Relaxed structures from a DFT study of the reaction O-H* + O-Mo(NtBu)2(NMe2)* → (O)2Mo(NtBu)2* + HNMe2 (later ligand exchange; following O-H* + Mo(NtBu)2(NMe2)2 → O-Mo(NtBu)2(NMe2)* + HNMe2; the grafted Mo is bonded to one O of the surface) on amorphous SiO2 with 4.1 OH per nm²

They can include metastable forms and reference structures, such as a clean host or a free molecule. Learned potentials proposed many of the starting structures, and made any amorphous part.

A slab (C10H35MoN3O60Si29), relaxed in r2SCAN+rVV10 with the first 34 atoms held:
138
Lattice="12.0481 0 0 -0.1842 12.0409 0 0 0 27.5" pbc="T T F"
H 6.495 8.504 6
H 1.397 2.37 6.221
H 5.891 4.253 6.189
H 11.44 11.547 6.235
O 0.269 11.591 6.618
O 0.771 2.226 6.933
O 8.161 3.645 7.092
H 10.633 4.226 7.212
Si 6.606 3.958 7.436
Si 6.571 8.685 7.449
Si 0.771 0.764 7.654
O 7.192 10.182 7.743
H 2.94 4.14 7.884
Si 9.444 3.98 8.027
O 5.941 2.668 8.148
O 7.549 7.546 8.092
O 5.076 8.57 8.086
O 2.237 0.405 8.21
O 6.488 5.182 8.481
O 9.145 0.083 8.704
O 11.695 0.874 8.784
O 9.067 5.368 8.81
O 3.884 10.753 8.875
O 9.703 2.679 8.951
Si 7.654 6.183 8.968
Si 7.948 10.878 9
Si 3.326 0.06 9.347
Si 10.2 1.178 9.301
Si 4.285 9.267 9.312
O 8.806 9.659 9.647
O 2.968 8.441 9.835
O 6.863 11.426 10.101
O 5.329 9.28 10.562
O 2.308 11.819 10.685
Si 3.02 4.293 9.327
O 3.032 5.89 9.446
O 4.472 1.162 9.66
Si 5.368 2.512 9.67
O 4.386 3.743 9.99
O 1.808 3.595 10.149
O 7.316 6.418 10.535
Si 2.861 7.015 10.56
O 6.526 2.617 10.815
O 10.345 1.094 10.903
O 1.413 6.779 11.249
Si 9.193 9.47 11.217
O 11.722 3.275 11.531
O 10.676 9.997 11.508
O 4.139 7.025 11.571
Si 1.288 3.31 11.658
O 8.998 7.955 11.712
Si 7.104 11.488 11.706
O 9.035 3.181 11.777
Si 10.446 2.365 11.912
Si 4.962 8.398 11.909
O 7.963 0.858 12.043
Si 7.606 2.431 12.015
Si 7.654 7.079 11.964
Si 2.003 0.277 12.139
O 8.168 10.353 12.103
O 1.94 1.913 12.213
O 0.327 11.784 12.378
O 6.407 7.994 12.494
O 1.677 4.572 12.634
Si 1.166 6.123 12.714
O 5.861 11.326 12.731
Si 11.413 10.58 12.823
O 3.969 9.251 12.851
O 7.932 6.04 13.165
O 11.69 6.185 13.268
O 2.758 11.612 13.263
O 10.722 1.843 13.406
O 0.219 9.322 13.375
O 7.128 2.753 13.53
O 1.957 7.167 13.694
O 10.351 11.232 13.881
Si 3.362 10.266 13.955
Si 1.16 8.439 14.358
Si 5.949 11.274 14.381
Si 10.323 0.709 14.489
H 8.014 10.417 14.537
H 2.588 2.863 14.565
Si 8.251 6.442 14.721
O 9.71 7.172 14.732
O 8.76 0.954 14.827
Si 11.199 6.56 14.793
Si 7.392 1.847 14.881
O 2.28 9.477 14.883
O 7.122 10.254 14.866
O 4.564 10.677 14.939
O 6.232 0.723 14.967
H 7.017 8.292 15.142
H 4.111 2.662 15.448
O 7.122 7.362 15.391
O 0.147 7.717 15.407
H 1.805 0.64 15.495
C 3.094 3.056 15.51
O 8.386 5.088 15.624
H 3.146 4.137 15.661
O 11.19 5.216 15.677
O 11.244 0.829 15.797
H 9.317 4.865 15.798
H 11.799 1.614 15.987
H 7.558 3.698 16.063
O 7.295 2.763 16.19
H 3.299 0.468 16.428
C 2.286 0.874 16.445
C 2.348 2.388 16.668
N 0.983 2.915 16.708
H 2.648 7.143 16.832
H 1.723 0.384 17.241
Mo -0.004 4.303 17.196
H 3.598 5.918 17.686
C 2.97 6.8 17.817
H 0.542 8.102 17.906
H 4.077 2.284 17.956
C 3.061 2.682 17.988
N 0.951 5.48 18.035
H 10.789 1.592 18.082
H 3.112 3.757 18.154
N 10.586 3.672 18.307
H 3.571 7.588 18.275
H 9.152 2.155 18.443
C 10.215 2.311 18.658
C 1.752 6.484 18.692
H 2.527 2.225 18.824
H 10.119 5.675 18.778
H 8.772 4.536 18.904
C 0.892 7.74 18.872
C 9.847 4.661 19.077
H 1.479 8.526 19.352
H 0.027 7.522 19.501
H 10.379 2.135 19.729
H 2.796 5.047 19.948
C 2.19 5.947 20.058
H 10.041 4.55 20.152
H 2.782 6.703 20.577
H 1.318 5.706 20.668

A slab (C10H35MoN3O60Si29), relaxed in r2SCAN+rVV10 with the first 34 atoms held:
138
Lattice="12.0481 0 0 -0.1842 12.0409 0 0 0 27.5" pbc="T T F"
H 6.495 8.504 6
H 1.397 2.37 6.221
H 5.891 4.253 6.189
H 11.44 11.547 6.235
O 0.269 11.591 6.618
O 0.771 2.226 6.933
O 8.161 3.645 7.092
H 10.633 4.226 7.212
Si 6.606 3.958 7.436
Si 6.571 8.685 7.449
Si 0.771 0.764 7.654
O 7.192 10.182 7.743
H 2.94 4.14 7.884
Si 9.444 3.98 8.027
O 5.941 2.668 8.148
O 7.549 7.546 8.092
O 5.076 8.57 8.086
O 2.237 0.405 8.21
O 6.488 5.182 8.481
O 9.145 0.083 8.704
O 11.695 0.874 8.784
O 9.067 5.368 8.81
O 3.884 10.753 8.875
O 9.703 2.679 8.951
Si 7.654 6.183 8.968
Si 7.948 10.878 9
Si 3.326 0.06 9.347
Si 10.2 1.178 9.301
Si 4.285 9.267 9.312
O 8.806 9.659 9.647
O 2.968 8.441 9.835
O 6.863 11.426 10.101
O 5.329 9.28 10.562
O 2.308 11.819 10.685
Si 3.023 4.297 9.328
O 3.041 5.895 9.444
O 4.473 1.162 9.66
Si 5.368 2.511 9.67
O 4.387 3.742 9.991
O 1.809 3.61 10.155
O 7.315 6.417 10.534
Si 2.863 7.015 10.561
O 6.527 2.613 10.816
O 10.345 1.094 10.903
Si 9.193 9.47 11.217
O 1.417 6.772 11.252
O 11.725 3.276 11.532
O 10.676 9.996 11.51
O 4.14 7.027 11.574
Si 1.291 3.313 11.663
O 8.999 7.954 11.709
Si 7.105 11.49 11.706
O 9.038 3.182 11.77
Si 10.449 2.366 11.911
Si 4.964 8.399 11.911
Si 7.61 2.431 12.014
Si 7.654 7.08 11.961
Si 2 0.278 12.137
O 7.965 0.857 12.05
O 8.167 10.352 12.103
O 1.945 1.914 12.202
O 0.322 11.791 12.376
O 6.41 7.998 12.491
O 1.674 4.57 12.65
Si 1.164 6.124 12.72
O 5.859 11.331 12.729
Si 11.412 10.583 12.824
O 3.978 9.249 12.862
O 7.928 6.044 13.165
O 11.687 6.19 13.273
O 2.751 11.602 13.257
O 10.721 1.846 13.405
O 0.22 9.329 13.381
O 7.141 2.76 13.53
O 1.953 7.171 13.697
O 10.346 11.235 13.88
Si 3.362 10.267 13.959
Si 1.158 8.443 14.365
Si 5.947 11.283 14.379
Si 10.336 0.711 14.491
H 8.008 10.412 14.521
Si 8.24 6.463 14.718
O 9.698 7.195 14.721
H 2.538 2.887 14.819
Si 11.185 6.576 14.792
O 8.781 0.98 14.856
Si 7.402 1.86 14.884
O 2.283 9.476 14.889
O 7.119 10.259 14.863
O 4.558 10.698 14.941
O 6.248 0.73 14.964
H 1.772 1.303 15.032
H 7.011 8.319 15.133
H 3.49 1.512 15.408
C 2.51 1.992 15.443
O 7.109 7.387 15.379
O 0.14 7.724 15.411
O 8.364 5.116 15.632
O 11.153 5.235 15.68
O 11.302 0.801 15.772
H 9.296 4.879 15.788
H 11.728 1.64 16.049
H 7.542 3.719 16.056
O 7.289 2.782 16.189
H 3.239 4.221 16.838
C 2.15 2.353 16.885
N 0.826 2.963 16.877
H 2.347 7.383 17.228
Mo 11.861 4.354 17.284
H 1.327 0.396 17.35
H 4.174 2.847 17.446
C 3.189 3.318 17.449
H 3.045 0.583 17.737
C 2.076 1.085 17.743
H 10.595 1.624 18.076
H 3.305 6.185 18.115
N 0.674 5.547 18.201
C 2.606 7.014 18.221
H 0.089 8.134 18.152
H 8.912 2.147 18.261
N 10.316 3.7 18.254
H 2.935 3.605 18.471
C 9.943 2.333 18.58
H 8.436 4.521 18.684
H 9.757 5.694 18.653
H 1.816 1.337 18.773
H 3.101 7.818 18.77
C 9.488 4.677 18.945
C 1.346 6.567 18.968
C 0.383 7.749 19.129
H 10.005 2.171 19.664
H 11.535 7.44 19.67
H 0.866 8.552 19.69
H 9.595 4.585 20.033
H 2.388 5.139 20.225
C 1.711 5.986 20.336
H 0.814 5.649 20.86
H 2.204 6.748 20.943

A slab (C10H35MoN3O60Si29), relaxed in r2SCAN+rVV10 with the first 34 atoms held:
138
Lattice="12.0481 0 0 -0.1842 12.0409 0 0 0 27.5" pbc="T T F"
H 6.495 8.504 6
H 1.397 2.37 6.221
H 5.891 4.253 6.189
H 11.44 11.547 6.235
O 0.269 11.591 6.618
O 0.771 2.226 6.933
O 8.161 3.645 7.092
H 10.633 4.226 7.212
Si 6.606 3.958 7.436
Si 6.571 8.685 7.449
Si 0.771 0.764 7.654
O 7.192 10.182 7.743
H 2.94 4.14 7.884
Si 9.444 3.98 8.027
O 5.941 2.668 8.148
O 7.549 7.546 8.092
O 5.076 8.57 8.086
O 2.237 0.405 8.21
O 6.488 5.182 8.481
O 9.145 0.083 8.704
O 11.695 0.874 8.784
O 9.067 5.368 8.81
O 3.884 10.753 8.875
O 9.703 2.679 8.951
Si 7.654 6.183 8.968
Si 7.948 10.878 9
Si 3.326 0.06 9.347
Si 10.2 1.178 9.301
Si 4.285 9.267 9.312
O 8.806 9.659 9.647
O 2.968 8.441 9.835
O 6.863 11.426 10.101
O 5.329 9.28 10.562
O 2.308 11.819 10.685
Si 3.019 4.301 9.329
O 3.028 5.896 9.46
O 4.471 1.163 9.66
Si 5.365 2.513 9.668
O 4.384 3.744 9.991
O 1.804 3.607 10.148
O 7.312 6.426 10.531
Si 2.849 7.022 10.574
O 6.527 2.613 10.81
O 10.346 1.097 10.902
Si 9.191 9.467 11.216
O 1.403 6.784 11.269
O 11.722 3.287 11.529
O 10.673 10.003 11.497
O 4.129 7.034 11.587
Si 1.288 3.326 11.659
O 8.997 7.956 11.715
Si 7.105 11.489 11.704
O 9.039 3.181 11.763
Si 10.452 2.372 11.907
Si 4.964 8.403 11.915
Si 7.612 2.432 12.004
Si 7.656 7.071 11.968
Si 1.998 0.292 12.132
O 7.965 0.857 12.051
O 8.169 10.353 12.106
O 1.942 1.926 12.2
O 0.317 11.808 12.356
O 6.406 7.985 12.503
O 1.681 4.582 12.64
Si 1.16 6.134 12.744
O 5.858 11.323 12.721
Si 11.42 10.591 12.802
O 3.979 9.27 12.855
O 7.946 6.009 13.139
O 11.705 6.177 13.342
O 0.246 9.349 13.344
O 2.749 11.635 13.265
O 10.729 1.846 13.398
O 7.139 2.763 13.517
O 1.962 7.194 13.701
O 10.355 11.237 13.87
Si 3.361 10.289 13.952
H 3.429 2.595 14.131
H 4.037 5.004 14.106
Si 1.164 8.469 14.357
H 7.972 10.313 14.41
Si 5.951 11.272 14.37
Si 10.331 0.716 14.472
Si 8.294 6.323 14.714
O 9.699 7.154 14.74
O 6.247 0.729 14.934
O 8.787 0.996 14.863
Si 7.404 1.857 14.866
Si 11.209 6.597 14.867
O 2.282 9.509 14.882
O 7.118 10.249 14.856
O 4.557 10.71 14.939
C 3.311 2.684 15.216
C 3.953 5.011 15.2
H 6.998 8.113 15.173
H 2.272 2.975 15.418
O 7.12 7.185 15.416
O 0.138 7.8 15.411
O 8.619 4.974 15.52
H 2.929 5.313 15.455
H 4.655 5.742 15.597
O 11.322 0.932 15.732
H 3.511 1.712 15.663
N 4.234 3.685 15.727
H 8.007 4.246 15.772
O 11.347 5.354 15.881
H 10.517 4.867 15.996
O 7.279 2.822 16.138
H 11.298 0.304 16.456
Mo 5.567 3.305 17.066
H 5.307 7.366 17.538
H 3.889 11.582 17.556
N 5.852 4.808 17.904
N 4.952 1.993 18.039
H 7.671 6.723 18.028
H 2.392 1.33 18.212
H 3.963 6.612 18.419
H 5.441 11.479 18.393
C 4.992 6.966 18.503
C 4.382 11.712 18.52
C 5.921 5.821 18.925
C 4.391 1.108 19.026
C 7.368 6.321 18.995
C 2.902 1.441 19.171
H 5.028 7.768 19.243
H 3.952 11.005 19.233
H 8.043 5.507 19.262
H 2.776 2.47 19.51
H 7.454 7.108 19.748
H 2.434 0.771 19.896
H 4.466 4.852 20.201
H 6.175 1.092 20.255
C 5.483 5.242 20.271
C 5.107 1.291 20.366
H 6.147 4.429 20.568
H 4.979 2.31 20.73
H 5.509 6.014 21.044
H 4.7 0.601 21.109

A slab (C10H35MoN3O60Si29), relaxed in r2SCAN+rVV10 with the first 34 atoms held:
138
Lattice="12.0481 0 0 -0.1842 12.0409 0 0 0 27.5" pbc="T T F"
H 6.495 8.504 6
H 1.397 2.37 6.221
H 5.891 4.253 6.189
H 11.44 11.547 6.236
O 0.269 11.59 6.618
O 0.771 2.226 6.933
O 8.161 3.645 7.092
H 10.634 4.226 7.212
Si 6.606 3.958 7.436
Si 6.571 8.685 7.449
Si 0.771 0.764 7.654
O 7.192 10.182 7.744
H 2.94 4.14 7.884
Si 9.444 3.98 8.027
O 5.941 2.668 8.148
O 7.549 7.546 8.092
O 5.076 8.57 8.086
O 2.237 0.405 8.21
O 6.488 5.182 8.481
O 9.145 0.083 8.704
O 11.695 0.874 8.784
O 9.067 5.368 8.81
O 3.884 10.753 8.875
O 9.703 2.679 8.951
Si 7.654 6.183 8.968
Si 7.948 10.878 9
Si 3.326 0.06 9.346
Si 10.2 1.178 9.301
Si 4.285 9.267 9.312
O 8.806 9.659 9.647
O 2.968 8.441 9.835
O 6.863 11.426 10.101
O 5.329 9.28 10.562
O 2.308 11.819 10.685
Si 3.02 4.293 9.328
O 3.041 5.89 9.445
O 4.473 1.161 9.66
Si 5.368 2.511 9.67
O 4.384 3.739 9.993
O 1.806 3.602 10.153
O 7.313 6.419 10.534
Si 2.865 7.014 10.558
O 6.527 2.615 10.813
O 10.342 1.091 10.902
O 1.414 6.776 11.239
Si 9.193 9.468 11.216
O 11.722 3.268 11.538
O 10.677 9.991 11.503
O 4.138 7.026 11.575
Si 1.287 3.31 11.662
O 8.997 7.954 11.711
Si 7.104 11.487 11.707
O 9.035 3.178 11.775
Si 10.444 2.358 11.917
Si 4.962 8.4 11.911
Si 7.606 2.431 12.015
Si 7.653 7.077 11.964
Si 1.999 0.278 12.138
O 7.959 0.857 12.051
O 8.17 10.352 12.103
O 1.946 1.916 12.213
O 0.321 11.789 12.362
O 6.406 7.992 12.497
O 1.672 4.575 12.638
Si 1.161 6.129 12.706
O 5.859 11.317 12.728
Si 11.413 10.582 12.814
O 3.968 9.255 12.85
O 7.935 6.032 13.158
O 11.684 6.203 13.252
O 2.744 11.614 13.272
O 10.714 1.833 13.408
O 0.228 9.331 13.369
O 7.122 2.762 13.525
O 1.955 7.166 13.689
O 10.349 11.23 13.87
Si 3.361 10.268 13.957
Si 1.161 8.443 14.354
Si 5.947 11.275 14.379
Si 10.316 0.698 14.494
H 8.006 10.397 14.526
H 2.706 2.093 14.732
H 3.446 4.371 14.725
Si 8.262 6.418 14.717
O 9.706 7.178 14.727
O 8.763 0.985 14.847
Si 11.196 6.57 14.782
Si 7.382 1.861 14.881
O 2.285 9.471 14.885
O 7.116 10.251 14.867
O 4.56 10.684 14.938
O 6.233 0.726 14.954
H 7.008 8.248 15.154
O 7.119 7.317 15.395
O 0.148 7.722 15.402
O 8.43 5.057 15.599
O 11.204 5.22 15.657
O 11.281 0.769 15.773
C 2.334 2.201 15.756
C 3.097 4.484 15.758
H 9.366 4.864 15.792
H 1.482 1.539 15.89
H 2.814 5.526 15.905
N 1.967 3.59 15.992
H 7.571 3.698 16.074
O 7.258 2.777 16.186
H 11.291 1.563 16.353
H 3.142 1.899 16.434
H 3.93 4.241 16.429
Mo 0.384 4.27 16.877
H 2.329 7.59 17.446
N 11.511 2.94 17.611
H 9.189 1.618 17.893
N 0.882 5.429 18.06
H -0.084 7.906 18.124
H 10.507 0.482 18.235
H 3.354 6.434 18.319
C 2.538 7.151 18.422
C 9.961 1.345 18.616
H 9.312 3.994 18.754
C 10.902 2.526 18.875
C 1.287 6.462 18.98
C 0.14 7.472 19.099
H 2.859 7.949 19.094
H 0.553 1.294 19.412
C 10.1 3.697 19.449
H 9.47 1.059 19.548
H 11.289 6.988 19.483
H 10.752 4.554 19.625
C -0.03 2.113 19.837
H 0.424 8.274 19.783
H 0.639 2.954 20.024
H 2.38 5.079 20.242
C 1.593 5.828 20.339
H 9.635 3.407 20.394
H 11.595 1.781 20.787
H 0.704 5.348 20.75
H 1.927 6.596 21.038

A slab (C10H35MoN3O60Si29), relaxed in r2SCAN+rVV10 with the first 34 atoms held:
138
Lattice="12.0481 0 0 -0.1842 12.0409 0 0 0 27.5" pbc="T T F"
H 6.495 8.504 6
H 1.397 2.37 6.221
H 5.891 4.253 6.189
H 11.44 11.547 6.236
O 0.269 11.59 6.618
O 0.771 2.226 6.933
O 8.161 3.645 7.092
H 10.634 4.226 7.212
Si 6.606 3.958 7.436
Si 6.571 8.685 7.449
Si 0.771 0.764 7.654
O 7.192 10.182 7.744
H 2.94 4.14 7.884
Si 9.444 3.98 8.027
O 5.941 2.668 8.148
O 7.549 7.546 8.092
O 5.076 8.57 8.086
O 2.237 0.405 8.21
O 6.488 5.182 8.481
O 9.145 0.083 8.704
O 11.695 0.874 8.784
O 9.067 5.368 8.81
O 3.884 10.753 8.875
O 9.703 2.679 8.951
Si 7.654 6.183 8.968
Si 7.948 10.878 9
Si 3.326 0.06 9.346
Si 10.2 1.178 9.301
Si 4.285 9.267 9.312
O 8.806 9.659 9.647
O 2.968 8.441 9.835
O 6.863 11.426 10.101
O 5.329 9.28 10.562
O 2.308 11.819 10.685
Si 3.02 4.293 9.328
O 3.041 5.89 9.444
O 4.473 1.161 9.659
Si 5.368 2.51 9.67
O 4.383 3.739 9.993
O 1.805 3.603 10.152
O 7.314 6.419 10.534
Si 2.864 7.014 10.558
O 6.526 2.614 10.813
O 10.341 1.091 10.902
O 1.412 6.778 11.238
Si 9.191 9.468 11.216
O 11.72 3.268 11.535
O 10.676 9.991 11.503
O 4.137 7.026 11.576
Si 1.285 3.311 11.66
O 8.995 7.954 11.713
Si 7.103 11.487 11.707
O 9.033 3.178 11.775
Si 10.442 2.359 11.916
Si 4.961 8.401 11.911
Si 7.604 2.43 12.016
Si 7.651 7.076 11.965
Si 1.997 0.279 12.137
O 7.958 0.856 12.052
O 8.169 10.352 12.103
O 1.945 1.917 12.211
O 0.318 11.791 12.36
O 6.404 7.991 12.498
O 1.669 4.576 12.636
Si 1.157 6.13 12.703
O 5.857 11.317 12.728
O 3.965 9.256 12.849
Si 11.412 10.584 12.813
O 7.931 6.032 13.16
O 11.679 6.207 13.249
O 2.741 11.614 13.272
O 10.714 1.835 13.407
O 0.227 9.333 13.366
O 7.121 2.761 13.526
O 1.951 7.167 13.687
O 10.349 11.232 13.871
Si 3.358 10.269 13.956
Si 1.158 8.444 14.352
Si 5.946 11.272 14.379
Si 10.316 0.7 14.493
H 8.004 10.391 14.528
H 2.711 2.085 14.711
H 3.453 4.362 14.691
Si 8.257 6.414 14.72
O 9.7 7.176 14.73
O 8.764 0.986 14.849
Si 11.192 6.571 14.78
Si 7.381 1.859 14.882
O 2.283 9.471 14.884
O 7.112 10.246 14.868
O 4.557 10.686 14.938
O 6.234 0.723 14.954
H 6.996 8.236 15.164
O 7.109 7.304 15.404
O 0.141 7.726 15.399
O 8.431 5.051 15.598
C 2.343 2.197 15.736
C 3.112 4.477 15.725
O 11.208 5.22 15.653
O 11.283 0.772 15.771
H 9.368 4.859 15.789
H 1.489 1.538 15.874
H 2.834 5.52 15.874
N 1.98 3.588 15.968
H 7.57 3.694 16.077
O 7.255 2.774 16.188
H 11.298 1.569 16.348
H 3.152 1.896 16.413
H 3.948 4.231 16.391
Mo 0.405 4.274 16.86
H 2.372 7.596 17.404
N 11.535 2.949 17.607
H 9.214 1.629 17.898
N 0.921 5.435 18.033
H -0.031 7.917 18.1
H 10.531 0.492 18.241
H 3.407 6.439 18.264
C 2.59 7.153 18.378
C 9.987 1.357 18.619
H 9.344 4.009 18.755
C 10.931 2.537 18.873
C 1.341 6.469 18.946
H 2.917 7.95 19.048
C 0.198 7.483 19.073
H 0.582 1.304 19.407
C 10.132 3.71 19.449
H 11.348 7.003 19.463
H 9.497 1.075 19.554
H 10.787 4.565 19.623
C 0.001 2.124 19.833
H 0.491 8.284 19.755
H 0.671 2.964 20.017
H 2.437 5.084 20.205
C 1.653 5.836 20.304
H 9.668 3.422 20.394
H 0.764 5.36 20.721
H 11.628 1.793 20.785
H 1.993 6.604 21.001

A slab (C10H35MoN3O60Si29), relaxed in r2SCAN+rVV10 with the first 34 atoms held:
138
Lattice="12.0481 0 0 -0.1842 12.0409 0 0 0 27.5" pbc="T T F"
H 6.495 8.504 6
H 1.397 2.37 6.221
H 5.891 4.253 6.189
H 11.44 11.547 6.236
O 0.269 11.59 6.618
O 0.771 2.226 6.933
O 8.161 3.645 7.092
H 10.634 4.226 7.212
Si 6.606 3.958 7.436
Si 6.571 8.685 7.449
Si 0.771 0.764 7.654
O 7.192 10.182 7.744
H 2.94 4.14 7.884
Si 9.444 3.98 8.027
O 5.941 2.668 8.148
O 7.549 7.546 8.092
O 5.076 8.57 8.086
O 2.237 0.405 8.21
O 6.488 5.182 8.481
O 9.145 0.083 8.704
O 11.695 0.874 8.784
O 9.067 5.368 8.81
O 3.884 10.753 8.875
O 9.703 2.679 8.951
Si 7.654 6.183 8.968
Si 7.948 10.878 9
Si 3.326 0.06 9.346
Si 10.2 1.178 9.301
Si 4.285 9.267 9.312
O 8.806 9.659 9.647
O 2.968 8.441 9.835
O 6.863 11.426 10.101
O 5.329 9.28 10.562
O 2.308 11.819 10.685
Si 3.02 4.293 9.328
O 3.04 5.89 9.444
O 4.473 1.161 9.66
Si 5.368 2.511 9.67
O 4.383 3.739 9.993
O 1.805 3.602 10.152
O 7.314 6.419 10.534
Si 2.863 7.014 10.558
O 6.527 2.615 10.812
O 10.341 1.091 10.902
O 1.412 6.778 11.238
Si 9.191 9.468 11.216
O 11.72 3.269 11.537
O 10.676 9.992 11.503
O 4.137 7.026 11.575
Si 1.285 3.311 11.661
O 8.995 7.954 11.713
Si 7.103 11.487 11.707
O 9.034 3.178 11.776
Si 10.443 2.359 11.917
Si 4.961 8.4 11.911
Si 7.604 2.431 12.015
Si 7.652 7.076 11.965
Si 1.998 0.279 12.137
O 7.958 0.857 12.052
O 8.169 10.352 12.103
O 1.946 1.917 12.213
O 0.319 11.791 12.361
O 6.404 7.991 12.497
O 1.67 4.576 12.637
Si 1.157 6.13 12.704
O 5.857 11.319 12.727
O 3.966 9.255 12.849
Si 11.412 10.584 12.813
O 7.932 6.033 13.161
O 11.68 6.205 13.251
O 2.743 11.614 13.272
O 10.714 1.834 13.408
O 0.225 9.332 13.369
O 7.12 2.762 13.524
O 1.951 7.168 13.687
O 10.348 11.232 13.87
Si 3.359 10.269 13.956
Si 1.158 8.444 14.353
Si 5.946 11.273 14.379
Si 10.314 0.7 14.494
H 8.004 10.393 14.524
H 2.716 2.064 14.734
H 3.44 4.344 14.69
Si 8.256 6.418 14.72
O 9.701 7.178 14.729
O 8.762 0.987 14.847
Si 11.192 6.571 14.781
Si 7.379 1.861 14.881
O 2.283 9.472 14.884
O 7.114 10.249 14.868
O 4.558 10.685 14.938
O 6.232 0.725 14.953
H 7 8.244 15.162
O 7.111 7.312 15.401
O 0.144 7.723 15.401
O 8.427 5.056 15.601
C 3.092 4.471 15.721
O 11.204 5.219 15.654
O 11.278 0.77 15.774
C 2.341 2.185 15.756
H 9.364 4.863 15.792
H 1.492 1.52 15.897
H 2.802 5.513 15.852
N 1.967 3.575 15.971
H 7.568 3.697 16.075
O 7.254 2.776 16.186
H 11.29 1.566 16.352
H 3.15 1.897 16.439
H 3.927 4.245 16.396
Mo 0.395 4.27 16.863
H 2.346 7.6 17.396
N 11.521 2.948 17.61
H 9.173 1.683 17.911
N 0.914 5.431 18.034
H -0.052 7.903 18.131
H 10.465 0.508 18.223
H 3.398 6.443 18.234
C 2.581 7.153 18.364
C 9.947 1.381 18.62
H 9.369 4.045 18.806
C 10.923 2.534 18.879
C 1.344 6.461 18.948
H 2.915 7.948 19.034
C 0.199 7.468 19.099
H 0.551 1.253 19.37
C 10.162 3.717 19.483
H 11.359 6.982 19.506
H 9.461 1.098 19.555
H 10.839 4.554 19.658
C -0.004 2.08 19.816
H 0.499 8.27 19.777
H 0.689 2.901 20.004
H 2.471 5.075 20.178
C 1.682 5.82 20.296
H 9.706 3.427 20.431
H 0.804 5.334 20.723
H 11.628 1.745 20.769
H 2.028 6.585 20.993

A slab (C8H28MoN2O60Si29), relaxed in r2SCAN+rVV10 with the first 34 atoms held:
128
Lattice="12.0481 0 0 -0.1842 12.0409 0 0 0 27.5" pbc="T T F"
H 6.495 8.504 6
H 1.397 2.37 6.221
H 5.891 4.253 6.189
H 11.44 11.547 6.236
O 0.269 11.59 6.618
O 0.771 2.226 6.933
O 8.161 3.645 7.092
H 10.634 4.226 7.212
Si 6.606 3.958 7.436
Si 6.571 8.685 7.449
Si 0.771 0.764 7.654
O 7.192 10.182 7.744
H 2.94 4.14 7.884
Si 9.444 3.98 8.027
O 5.941 2.668 8.148
O 7.549 7.546 8.092
O 5.076 8.57 8.086
O 2.237 0.405 8.21
O 6.488 5.182 8.481
O 9.145 0.083 8.704
O 11.695 0.874 8.784
O 9.067 5.368 8.81
O 3.884 10.753 8.875
O 9.703 2.679 8.951
Si 7.654 6.183 8.968
Si 7.948 10.878 9
Si 3.326 0.06 9.346
Si 10.2 1.178 9.301
Si 4.285 9.267 9.312
O 8.806 9.659 9.647
O 2.968 8.441 9.835
O 6.863 11.426 10.101
O 5.329 9.28 10.562
O 2.308 11.819 10.685
Si 3.018 4.287 9.317
O 3.022 5.884 9.435
O 4.467 1.164 9.655
Si 5.357 2.515 9.665
O 4.383 3.75 9.989
O 1.808 3.552 10.104
O 7.32 6.411 10.537
Si 2.845 7.011 10.544
O 6.503 2.612 10.814
O 10.334 1.104 10.901
O 1.375 6.781 11.192
Si 9.165 9.486 11.239
O 11.707 3.307 11.463
Si 1.276 3.295 11.614
O 4.117 7.017 11.564
O 10.614 10.04 11.639
O 8.998 3.212 11.708
O 8.981 7.965 11.719
Si 7.076 11.501 11.709
Si 10.418 2.42 11.85
Si 4.947 8.388 11.904
Si 7.59 2.442 12.003
Si 7.646 7.074 11.969
Si 1.987 0.261 12.14
O 7.945 0.868 12.054
O 8.121 10.353 12.115
O 1.893 1.897 12.193
O 0.325 11.743 12.387
O 6.386 7.972 12.494
O 1.691 4.572 12.555
Si 1.147 6.11 12.653
O 5.82 11.344 12.719
O 3.958 9.243 12.846
Si 11.382 10.614 12.944
O 7.939 6.044 13.176
O 11.686 6.094 13.24
O 2.73 11.593 13.278
O 10.671 1.956 13.359
O 7.129 2.788 13.517
O 1.924 7.179 13.612
O 0.092 9.317 13.552
H 3.5 3.867 13.954
Si 3.333 10.237 13.96
O 10.445 11.393 14.049
H 3.631 2.146 14.37
Si 1.119 8.375 14.396
Si 5.91 11.29 14.37
Si 10.333 0.9 14.537
C 3.774 3.163 14.737
Si 8.258 6.442 14.734
H 8.004 10.55 14.659
Si 11.228 6.374 14.796
O 9.766 7.052 14.783
O 6.213 0.741 14.936
O 8.751 1.034 14.857
Si 7.353 1.884 14.877
O 2.261 9.42 14.878
O 7.098 10.291 14.866
O 4.535 10.676 14.933
H 4.829 3.3 14.975
H 7.077 8.359 15.098
O 7.178 7.434 15.373
O 0.202 7.503 15.432
O 11.148 4.958 15.582
N 1.544 3.267 15.699
O 8.297 5.095 15.658
H 2.9 5.558 15.743
O 11.213 1.434 15.771
H 9.213 4.881 15.903
C 2.957 3.407 16.007
H 7.458 3.728 16.077
O 7.182 2.793 16.181
Mo 11.92 3.228 16.162
C 3.199 4.836 16.505
H 3.147 1.364 16.701
H 4.26 4.981 16.717
C 3.344 2.373 17.067
H 4.41 2.457 17.286
H 2.626 5.032 17.412
N 11.792 3.32 17.875
H 2.777 2.528 17.985
C 11.897 3.388 19.311
H 0.792 5.34 19.292
H 1.936 3.991 19.391
H 10.339 4.894 19.436
H 11.386 1.292 19.516
H 1.079 1.605 19.457
H 9.742 3.228 19.512
C 0.963 4.352 19.722
C 0.125 1.976 19.834
C 10.544 3.896 19.826
H 0.984 4.446 20.809
H 0.161 1.988 20.925
H 10.558 3.943 20.917
